Relaxed structures from a DFT study of the reaction GeH3* → GeH2* + H* (decomposition of an adsorbed fragment; the group's H moves to a surface Si atom that is two bonds from its site, and its Ge atom bonds to a surface Si atom that is bonded to its site) at the two atoms of one dimer (Si-GeH3 and Si-H) on otherwise clean Si(001)-2×1, strained by −3.0% in its plane

They can include metastable forms and reference structures, such as a clean host or a free molecule. Learned potentials proposed many of the starting structures, and made any amorphous part.

A slab (GeH36Si112), relaxed in r2SCAN+rVV10 with the first 64 atoms held:
149
Lattice="14.9135 0 0 0 14.9135 0 0 0 25" pbc="T T F"
H 1.864 0.753 6
H 5.593 0.753 6
H 9.321 0.753 6
H 13.049 0.753 6
H 1.864 2.975 6
H 5.593 2.975 6
H 9.321 2.975 6
H 13.049 2.975 6
H 1.864 4.482 6
H 5.593 4.482 6
H 9.321 4.482 6
H 13.049 4.482 6
H 1.864 6.704 6
H 5.593 6.704 6
H 9.321 6.704 6
H 13.049 6.704 6
H 1.864 8.21 6
H 5.593 8.21 6
H 9.321 8.21 6
H 13.049 8.21 6
H 1.864 10.432 6
H 5.593 10.432 6
H 9.321 10.432 6
H 13.049 10.432 6
H 1.864 11.938 6
H 5.593 11.938 6
H 9.321 11.938 6
H 13.049 11.938 6
H 1.864 14.16 6
H 5.593 14.16 6
H 9.321 14.16 6
H 13.049 14.16 6
Si 1.864 1.864 6.993
Si 5.593 1.864 6.993
Si 9.321 1.864 6.993
Si 13.049 1.864 6.993
Si 1.864 5.593 6.993
Si 5.593 5.593 6.993
Si 9.321 5.593 6.993
Si 13.049 5.593 6.993
Si 1.864 9.321 6.993
Si 5.593 9.321 6.993
Si 9.321 9.321 6.993
Si 13.049 9.321 6.993
Si 1.864 13.049 6.993
Si 5.593 13.049 6.993
Si 9.321 13.049 6.993
Si 13.049 13.049 6.993
Si 0 1.864 8.38
Si 3.728 1.864 8.38
Si 7.457 1.864 8.38
Si 11.185 1.864 8.38
Si 0 5.593 8.38
Si 3.728 5.593 8.38
Si 7.457 5.593 8.38
Si 11.185 5.593 8.38
Si 0 9.321 8.38
Si 3.728 9.321 8.38
Si 7.457 9.321 8.38
Si 11.185 9.321 8.38
Si 0 13.049 8.38
Si 3.728 13.049 8.38
Si 7.457 13.049 8.38
Si 11.185 13.049 8.38
Si 11.264 3.715 9.749
Si 3.758 0.001 9.764
Si 7.408 0.007 9.784
Si 11.194 0.008 9.784
Si 0 3.725 9.76
Si 3.769 3.721 9.759
Si 7.418 3.726 9.758
Si 3.734 7.463 9.761
Si 7.388 7.457 9.763
Si 11.236 7.47 9.752
Si 14.871 7.461 9.761
Si 3.774 11.183 9.777
Si 7.428 11.185 9.782
Si 11.223 11.178 9.793
Si 14.885 11.185 9.775
Si 14.864 14.91 9.762
Si 9.352 3.702 11.011
Si 9.32 7.523 11.013
Si 9.297 0.036 11.123
Si 1.885 3.744 11.085
Si 1.842 7.459 11.076
Si 1.872 11.168 11.081
Si 9.319 11.178 11.119
Si 1.852 14.907 11.056
Si 5.591 3.713 11.228
Si 13.09 3.722 11.222
Si 5.552 7.475 11.23
Si 13.048 7.478 11.234
Si 13.032 14.889 11.236
Si 5.608 11.171 11.261
Si 13.063 11.17 11.263
Si 5.572 14.911 11.256
Si 9.408 5.608 12.258
Si 1.856 1.856 12.412
Si 1.9 5.602 12.447
Si 1.856 9.314 12.448
Si 1.859 13.05 12.42
Si 9.231 1.941 12.505
Si 9.294 9.297 12.498
Si 9.311 13.066 12.473
Si 13.111 1.851 12.638
Si 5.513 5.593 12.611
Si 13.16 5.591 12.621
Si 5.568 1.862 12.689
Si 5.533 9.31 12.707
Si 13.055 9.313 12.713
Si 5.571 13.044 12.682
Si 13.059 13.041 12.692
Si 7.59 5.589 13.632
Si 11.174 5.648 13.825
Si 11.158 1.803 13.938
Si 0.111 1.736 13.991
Si 3.615 1.975 13.973
Si 3.623 5.559 14.005
Si 0.133 5.744 14
Si 0.095 9.163 14.01
Si 7.472 9.213 14.045
Si 3.579 9.357 13.999
Si 11.071 9.353 13.997
Si 3.623 12.921 13.985
Si 11.111 12.911 14.02
Si 7.516 13.145 14.003
Si 0.103 13.15 13.984
Si 7.472 1.819 14.08
Si 1.005 3.74 14.707
Si 10.253 3.748 14.696
Si 1 11.154 14.72
Si 2.724 14.904 14.724
Si 8.451 11.178 14.781
Si 10.091 14.837 14.753
Si 7.956 3.873 15.175
Si 8.136 7.241 15.18
Si 10.516 7.416 15.185
Si 2.999 7.456 15.224
Si 7.907 -0.001 15.534
Si 3.207 3.742 15.473
Si 10.66 11.138 15.502
Si 3.2 11.159 15.491
Si 0.522 14.898 15.528
Si 0.576 7.451 15.565
H 3.695 7.463 16.549
H 11.09 7.31 16.557
Ge 7.357 5.604 16.816
H 5.827 5.585 16.902
H 7.951 5.557 18.228

A slab (GeH36Si112), relaxed in r2SCAN+rVV10 with the first 64 atoms held:
149
Lattice="14.9135 0 0 0 14.9135 0 0 0 25" pbc="T T F"
H 1.864 0.753 6
H 5.593 0.753 6
H 9.321 0.753 6
H 13.049 0.753 6
H 1.864 2.975 6
H 5.593 2.975 6
H 9.321 2.975 6
H 13.049 2.975 6
H 1.864 4.482 6
H 5.593 4.482 6
H 9.321 4.482 6
H 13.049 4.482 6
H 1.864 6.704 6
H 5.593 6.704 6
H 9.321 6.704 6
H 13.049 6.704 6
H 1.864 8.21 6
H 5.593 8.21 6
H 9.321 8.21 6
H 13.049 8.21 6
H 1.864 10.432 6
H 5.593 10.432 6
H 9.321 10.432 6
H 13.049 10.432 6
H 1.864 11.938 6
H 5.593 11.938 6
H 9.321 11.938 6
H 13.049 11.938 6
H 1.864 14.16 6
H 5.593 14.16 6
H 9.321 14.16 6
H 13.049 14.16 6
Si 1.864 1.864 6.993
Si 5.593 1.864 6.993
Si 9.321 1.864 6.993
Si 13.049 1.864 6.993
Si 1.864 5.593 6.993
Si 5.593 5.593 6.993
Si 9.321 5.593 6.993
Si 13.049 5.593 6.993
Si 1.864 9.321 6.993
Si 5.593 9.321 6.993
Si 9.321 9.321 6.993
Si 13.049 9.321 6.993
Si 1.864 13.049 6.993
Si 5.593 13.049 6.993
Si 9.321 13.049 6.993
Si 13.049 13.049 6.993
Si 0 1.864 8.381
Si 3.728 1.864 8.381
Si 7.457 1.864 8.381
Si 11.185 1.864 8.381
Si 0 5.593 8.381
Si 3.728 5.593 8.381
Si 7.457 5.593 8.381
Si 11.185 5.593 8.381
Si 0 9.321 8.381
Si 3.728 9.321 8.381
Si 7.457 9.321 8.381
Si 11.185 9.321 8.381
Si 0 13.049 8.381
Si 3.728 13.049 8.381
Si 7.457 13.049 8.381
Si 11.185 13.049 8.381
Si 11.232 7.443 9.749
Si 14.847 0.001 9.769
Si 3.785 3.73 9.774
Si 7.437 3.729 9.775
Si 11.218 3.735 9.79
Si 14.877 3.729 9.771
Si 3.746 7.451 9.759
Si 7.405 7.455 9.762
Si 14.864 7.454 9.767
Si 3.785 11.193 9.759
Si 7.435 11.188 9.758
Si 11.265 11.197 9.751
Si 14.903 11.187 9.764
Si 3.754 14.911 9.776
Si 7.399 14.911 9.782
Si 11.18 14.907 9.783
Si 9.327 7.417 11.023
Si 9.36 11.222 11.021
Si 1.839 0.004 11.062
Si 1.875 3.731 11.061
Si 9.316 3.751 11.118
Si 1.85 7.46 11.067
Si 1.892 11.189 11.066
Si 9.281 14.886 11.119
Si 13.012 0.006 11.244
Si 5.564 7.442 11.225
Si 13.039 7.443 11.24
Si 5.609 11.209 11.227
Si 13.086 11.19 11.236
Si 5.621 3.728 11.255
Si 13.058 3.734 11.26
Si 5.572 14.905 11.268
Si 9.445 9.319 12.269
Si 1.854 1.868 12.426
Si 1.85 5.593 12.426
Si 1.898 9.325 12.432
Si 1.854 13.055 12.427
Si 9.305 1.861 12.456
Si 9.298 5.63 12.49
Si 9.246 13.003 12.488
Si 5.578 9.323 12.602
Si 13.1 9.319 12.646
Si 5.588 1.865 12.691
Si 13.033 1.863 12.688
Si 5.584 5.597 12.687
Si 13.02 5.595 12.701
Si 5.603 13.04 12.714
Si 13.05 13.052 12.667
Si 7.643 9.327 13.648
Si 11.126 9.317 13.878
Si 0.078 1.748 13.979
Si 7.531 1.751 14.011
Si 3.628 1.985 13.979
Si 11.085 1.981 14.008
Si 3.626 5.469 13.972
Si 11.055 5.543 14.01
Si 0.076 5.713 13.979
Si 0.115 9.2 13.971
Si 3.678 9.442 13.985
Si 3.63 12.933 13.976
Si 11.085 13.002 13.952
Si 0.08 13.17 13.981
Si 7.498 5.695 14.059
Si 7.522 13.053 14.097
Si 2.728 0 14.725
Si 0.98 3.731 14.723
Si 2.754 7.463 14.717
Si 0.995 11.188 14.718
Si 10.136 0.024 14.761
Si 8.464 3.718 14.785
Si 10.529 7.49 15.181
Si 8.143 7.668 15.201
Si 8.081 11.013 15.187
Si 10.47 11.125 15.19
Si 0.525 0.003 15.517
Si 3.184 3.73 15.518
Si 10.671 3.751 15.511
Si 0.552 7.459 15.512
Si 3.198 11.189 15.514
Si 7.944 14.896 15.53
H 11.095 7.562 16.56
H 11.069 11.101 16.555
Ge 7.327 9.329 16.807
H 5.793 9.304 16.856
H 7.86 9.327 18.246
